Relaxed structures from a DFT study of the gas-phase oxidative addition Ir(Me-amd)(CO)2 + HCl → IrH(Me-amd)Cl(CO)2; Me-amd: N,N'-dimethylacetamidinate

They can include metastable forms and fragments. Learned potentials proposed many of the starting structures.

A free molecule (6 C, 1 Cl, 10 H, 1 Ir, 2 N and 2 O atoms, singlet), relaxed in ωB97X-D3(BJ):
22
pbc="F F F"
Ir 0.619 1.271 -0.669
C -0.925 -1.244 -1.932
H -0.482 -1.162 -2.936
H -1.11 -2.312 -1.733
H -1.893 -0.713 -1.931
N -0.024 -0.674 -0.961
C -0.01 -0.952 0.337
C -0.714 -2.096 0.994
H -0.788 -2.957 0.317
H -0.192 -2.407 1.908
H -1.733 -1.775 1.265
N 0.671 0.001 0.962
C 0.628 0.268 2.38
H 0.583 -0.665 2.964
H -0.247 0.888 2.638
H 1.54 0.806 2.678
C 1.301 2.887 0.061
O 1.706 3.832 0.545
C 0.411 2.025 -2.401
O 0.261 2.434 -3.451
Cl -1.685 1.754 -0.006
H 2.083 0.789 -1.03

The reactants' complex (6 C, 1 Cl, 10 H, 1 Ir, 2 N and 2 O atoms, singlet), relaxed in ωB97X-D3(BJ):
22
pbc="F F F"
Ir 0.326 1.647 -0.217
C -0.443 -0.07 2.451
H -0.051 -0.937 3.008
H -1.522 -0.229 2.272
H -0.331 0.814 3.093
N 0.286 0.146 1.221
C 0.491 -0.803 0.309
C 0.171 -2.252 0.501
H -0.911 -2.392 0.346
H 0.415 -2.575 1.522
H 0.71 -2.882 -0.218
N 0.936 -0.248 -0.815
C 1.038 -0.941 -2.08
H 1.611 -1.878 -1.986
H 0.047 -1.177 -2.508
H 1.573 -0.299 -2.794
C 0.48 2.642 -1.788
O 0.577 3.216 -2.774
C -0.318 3.128 0.717
O -0.727 4.009 1.322
Cl -2.715 0.159 -0.886
H -1.643 0.922 -0.697
